Relaxed structures: I4/mmm Gd2BiO2(103) on Fm-3m TiN(100)

3 cells of Gd2BiO2(103) on 12 of TiN(100), with [33-1] along [01-5]; the film is strained by +2.8% and +0.7% in the plane and −2.1% along its normal. The learned potential PET-MAD placed the film on the substrate, for up to three pairs of terminations. DFT then relaxed up to 6 Å on each side of the interface, with the rest of the substrate held and the rest of the film rigid, and the same atoms of each slab alone.

The interface (12 Bi, 24 Gd, 72 N, 24 O and 72 Ti atoms), relaxed in r2SCAN+rVV10:
204
Lattice="5.9858 8.9787 0 -5.9858 8.9787 0 0 0 35.84" pbc="T T F"
N 0.001 2.993 6.615
N -2.992 5.985 6.615
N 0.001 5.985 6.615
N 2.994 5.985 6.615
N -5.984 8.978 6.615
N -2.991 8.978 6.615
N 0.001 8.978 6.615
N 2.994 8.978 6.615
N -2.992 11.971 6.615
N 0.001 11.971 6.615
N 2.994 11.971 6.615
N 0.001 14.964 6.615
Ti -1.496 4.487 6.798
Ti 1.496 4.487 6.798
Ti -4.489 7.48 6.798
Ti -1.496 7.48 6.798
Ti 1.496 7.48 6.798
Ti 4.489 7.48 6.798
Ti -4.489 10.473 6.798
Ti -1.496 10.473 6.798
Ti 1.497 10.473 6.798
Ti 4.489 10.473 6.798
Ti -1.496 13.466 6.798
Ti 1.496 13.466 6.798
Ti -0.002 2.991 8.799
N -1.497 4.488 8.779
N 1.496 4.488 8.779
Ti -2.995 5.984 8.799
Ti -0.002 5.984 8.799
Ti 2.991 5.984 8.799
N -4.49 7.48 8.779
N -1.497 7.481 8.779
N 1.496 7.481 8.779
N 4.489 7.481 8.779
Ti -2.995 8.977 8.799
Ti -0.002 8.977 8.799
Ti 2.991 8.977 8.799
Ti 5.984 8.977 8.799
N -4.49 10.473 8.779
N -1.497 10.473 8.779
N 1.496 10.473 8.779
N 4.489 10.473 8.779
Ti -2.995 11.969 8.799
Ti -0.002 11.969 8.799
Ti 2.991 11.969 8.799
N -1.497 13.466 8.779
N 1.496 13.466 8.779
Ti -0.002 14.962 8.799
N -0.001 2.992 10.908
Ti -1.499 4.489 10.879
Ti 1.494 4.489 10.879
N -2.993 5.984 10.908
N -0.001 5.984 10.908
N 2.992 5.984 10.908
Ti -4.492 7.482 10.879
Ti -1.499 7.482 10.879
Ti 1.494 7.482 10.879
Ti 4.487 7.482 10.879
N -2.993 8.977 10.908
N -0.001 8.977 10.908
N 2.992 8.977 10.908
N 5.985 8.977 10.908
Ti -4.492 10.475 10.879
Ti -1.499 10.475 10.879
Ti 1.494 10.475 10.879
Ti 4.487 10.475 10.879
N -2.993 11.97 10.908
N -0.001 11.97 10.908
N 2.992 11.97 10.908
Ti -1.499 13.468 10.879
Ti 1.494 13.468 10.879
N -0.001 14.963 10.908
N -1.499 7.485 12.949
Ti 0 0.005 13.021
Ti 0.007 2.989 13.031
N -1.499 4.484 12.963
N 1.498 4.484 13.003
Ti -2.995 5.991 12.989
Ti 0.004 5.98 13.016
Ti 2.992 5.972 13.039
N -4.49 7.485 12.951
N 1.499 7.478 12.975
N 4.484 7.478 12.975
Ti -2.995 8.991 13.013
Ti -0.003 8.984 13.02
Ti 2.991 8.973 13.021
N -4.489 10.482 12.997
N -1.5 10.482 12.997
N 1.495 10.473 12.986
N 4.488 10.473 12.985
Ti -2.995 11.975 13.05
Ti -0.008 11.969 13.041
Ti 2.991 11.964 13.023
N -1.501 13.463 13.005
N 1.496 13.463 12.967
Ti -0.006 14.958 13.019
Ti -4.529 7.489 15.034
Ti -1.46 7.488 15.029
N 0.001 0.003 15.114
Ti -1.465 4.478 15.058
N -2.994 5.981 15.064
N 0.003 5.976 15.111
Ti 1.488 7.462 15.089
Ti 4.497 7.461 15.092
N -2.995 8.997 15.084
N -0.003 8.982 15.11
N 2.992 8.968 15.13
Ti 1.46 10.449 15.117
Ti -4.511 10.518 15.137
Ti -1.48 10.518 15.137
Ti 4.526 10.451 15.114
N 2.992 11.955 15.093
Ti 1.466 13.459 15.067
N -0.004 14.955 15.116
N -0.007 2.993 15.159
Ti 1.474 4.472 15.158
N 2.991 5.968 15.157
N -2.995 11.983 15.187
N 0.005 11.973 15.156
Ti -1.479 13.455 15.164
Ti -2.988 6.006 17.036
Ti -2.992 8.917 17.03
Ti 2.999 11.947 17.032
N -1.558 4.52 17.125
Ti -0.054 6.019 17.141
N -4.444 7.488 17.101
N -1.539 7.489 17.095
Ti -0.044 8.915 17.111
Ti 2.991 8.927 17.148
Ti 0.038 17.898 17.119
Ti 2.991 6.032 17.218
N 1.47 7.474 17.159
N 4.511 7.473 17.159
Ti 0.123 12.01 17.231
N 1.565 13.493 17.152
Ti 0.055 15 17.151
Ti -0.13 3.036 17.265
N -4.476 10.45 17.342
N -1.514 10.448 17.334
N 1.504 10.421 17.326
N 4.477 10.419 17.321
Ti -3.001 11.976 17.315
N 1.429 4.51 17.377
N -1.432 13.486 17.381
O -0.8 3.323 19.278
O -3.007 12.196 19.311
O 0.811 12.309 19.33
Bi -0.793 7.086 20.004
Gd 0.966 10.197 20.018
Gd 4.996 10.216 20.023
Bi 0.742 16.081 20.008
Gd 1.078 4.164 20.06
Bi 2.989 7.131 20.105
Gd -3.011 10.096 20.064
Gd -1.108 13.138 20.052
Gd 2.903 13.163 20.098
O 1.024 1.977 20.749
O -1.048 10.95 20.737
O 2.98 11.06 20.654
O -3.002 9.644 22.211
O 1.001 9.709 22.195
O 4.963 9.712 22.2
Gd 0.988 1.514 22.945
Bi -0.999 4.484 22.932
Gd -3.003 7.512 22.895
Gd 1.001 7.56 22.894
Gd 4.964 7.565 22.894
Gd -1.009 10.49 22.938
Gd 2.983 10.521 22.93
Bi 0.99 13.478 22.918
Bi -2.996 13.433 22.99
O -1.008 8.349 23.606
O -4.996 8.351 23.607
O 2.982 8.391 23.627
O -3.002 7.115 25.107
O 0.988 7.115 25.107
O -1.007 16.094 25.107
Bi -1.008 2.08 25.726
Gd -3.002 5.011 25.734
Gd 0.989 5.011 25.734
Bi -3.004 11.059 25.726
Bi 0.987 11.059 25.726
Gd -1.006 13.99 25.734
Gd -4.998 7.904 25.826
Gd -1.008 7.904 25.826
Gd 2.983 7.904 25.826
O -1.007 5.779 26.456
O 2.983 5.779 26.456
O 0.988 14.758 26.456
O -3.002 4.665 27.977
O 0.989 4.665 27.977
O -1.007 13.644 27.977
Gd -1.007 5.423 28.582
Gd 2.984 5.423 28.582
Bi -3.011 8.604 28.589
Bi 0.979 8.604 28.589
Bi 4.97 8.604 28.589
Gd 0.988 14.402 28.582
Gd 0.985 2.587 28.673
Gd -1.01 11.566 28.673
Gd 2.981 11.566 28.673
O -1.006 3.363 29.339
O -3.001 12.342 29.339
O 0.99 12.342 29.339

The strained slab of I4/mmm Gd2BiO2(103) alone (12 Bi, 24 Gd and 24 O atoms), relaxed in r2SCAN+rVV10:
60
Lattice="5.9858 8.9787 0 -5.9858 8.9787 0 0 0 23.04" pbc="T T F"
O -0.871 3.243 6.439
O -2.879 12.205 6.438
O 1.137 12.204 6.44
Gd 1.108 4.043 7.133
Bi 3.498 7.073 7.058
Gd -0.872 13 7.103
Gd 3.136 13.021 7.131
Bi 0.741 16.05 7.054
Gd -2.884 10.108 7.199
Gd 1.142 10.108 7.2
Gd 5.115 10.122 7.234
Bi -0.868 6.933 7.3
O -0.871 10.878 7.814
O 1.129 1.951 7.862
O 3.117 10.93 7.862
O -2.87 9.712 9.348
O 1.13 9.713 9.349
O 5.116 9.759 9.397
Gd -2.859 7.562 10.035
Gd 1.123 7.562 10.034
Gd -0.87 16.57 10.04
Bi -0.867 4.512 10.083
Gd -4.855 10.532 10.108
Gd -0.87 10.515 10.07
Gd 3.116 10.533 10.109
Bi -2.839 13.463 10.089
Bi 1.103 13.46 10.093
O -4.851 8.402 10.769
O -0.869 8.402 10.776
O 3.114 8.404 10.77
O -2.863 7.161 12.255
O 1.128 7.161 12.255
O -0.868 16.139 12.255
Bi -0.869 2.126 12.874
Gd -2.862 5.057 12.882
Gd 1.129 5.057 12.882
Bi -2.864 11.104 12.874
Bi 1.127 11.104 12.874
Gd -0.866 14.036 12.882
Gd -4.858 7.949 12.974
Gd -0.868 7.949 12.974
Gd 3.123 7.949 12.974
O -0.867 5.825 13.604
O 3.123 5.825 13.604
O 1.128 14.804 13.604
O -2.862 4.711 15.125
O 1.129 4.711 15.125
O -0.867 13.689 15.125
Gd -0.867 5.469 15.73
Gd 3.123 5.469 15.73
Bi -2.872 8.649 15.737
Bi 1.119 8.649 15.737
Bi 5.109 8.649 15.737
Gd 1.128 14.447 15.73
Gd 1.125 2.632 15.82
Gd -0.87 11.611 15.82
Gd 3.12 11.611 15.82
O -0.866 3.409 16.487
O -2.861 12.388 16.487
O 1.129 12.388 16.487
